Relaxed point defects in Mo3C2 (R-3c)

Each is one defect in a periodic cell, named by the atoms that it adds and removes. Nearby atoms may have rearranged, and its site needn't be the most stable one. Unless it was free, the lattice is the bulk crystal's, which may come from another functional.

One interstitial Ne atom (C32Mo48Ne), relaxed in r2SCAN with the lattice free:
81
Lattice="5.1916 8.9922 0 0 -17.9843 0 0 -29.9739 -10.1219" pbc="T T T"
C 2.644 -40.467 -10.05
C 0 -35.971 -10.035
C 5.169 -36.013 -10.05
C 2.572 -31.434 -10.05
Mo 0.841 -40.492 -8.863
Mo 0.908 -37.467 -8.868
Mo 3.448 -36.068 -8.867
Mo 0.842 -34.438 -8.868
Mo 3.495 -32.983 -8.863
Mo 3.384 -29.916 -8.867
Mo 3.443 -27.017 -8.868
Mo 0.857 -25.446 -8.863
Mo 3.552 -23.944 -8.867
Mo 0.999 -31.662 -8.639
Mo 0.961 -28.268 -8.639
Mo 3.233 -21.006 -8.639
C 2.612 -34.501 -7.72
C 0 -29.976 -7.713
C 5.159 -29.975 -7.72
C 2.613 -25.452 -7.72
C 0 -23.982 -7.506
C 2.654 -28.455 -7.428
C 5.182 -24.043 -7.428
C 2.548 -19.446 -7.428
Mo 1.762 -24.03 -6.353
Mo 4.269 -16.491 -6.353
Mo 4.353 -13.439 -6.353
Mo 1.8 -33.023 -6.332
Mo 1.7 -29.997 -6.343
Mo 4.371 -28.532 -6.302
Mo 1.739 -26.894 -6.332
Mo 4.257 -25.491 -6.302
Mo 4.324 -22.446 -6.343
Mo 1.654 -21.019 -6.332
Mo 4.359 -19.502 -6.343
Mo 1.756 -17.921 -6.302
C 0.007 -26.953 -5.182
C 2.57 -22.49 -5.182
C 0 -17.987 -5.17
C 2.615 -13.51 -5.182
C 0 -29.976 -4.961
C 2.577 -25.461 -4.948
C 2.622 -16.481 -4.948
C 5.185 -12.018 -4.948
Mo 0.84 -25.531 -3.778
Mo 0.923 -22.48 -3.778
Mo 3.436 -21.05 -3.828
Mo 0.833 -19.469 -3.788
Mo 3.539 -17.951 -3.799
Mo 0.868 -16.525 -3.788
Mo 3.43 -14.941 -3.778
Mo 0.935 -13.48 -3.828
Mo 3.453 -12.077 -3.799
Mo 0.821 -10.439 -3.828
Mo 3.492 -8.974 -3.788
Mo 3.392 -5.948 -3.799
C 2.644 -19.524 -2.703
C 0.01 -14.928 -2.703
C 2.538 -10.515 -2.703
C 0 -23.982 -2.625
C 0 -17.987 -2.418
C 2.579 -13.519 -2.411
C 0.033 -8.996 -2.411
C 2.58 -4.469 -2.411
Mo 1.96 -17.964 -1.492
Mo 4.231 -10.703 -1.492
Mo 4.193 -7.309 -1.492
Mo 1.64 -15.027 -1.264
Mo 4.336 -13.525 -1.267
Mo 1.749 -11.954 -1.262
Mo 1.808 -9.054 -1.264
Mo 1.697 -5.988 -1.267
Mo 4.35 -4.533 -1.262
Mo 1.744 -2.903 -1.264
Mo 4.285 -1.504 -1.262
Mo 4.352 1.521 -1.267
C 0 -11.992 -0.096
C 2.621 -7.537 -0.081
C 0.024 -2.958 -0.081
C 2.548 1.496 -0.081
Ne 0 -17.987 -0.004
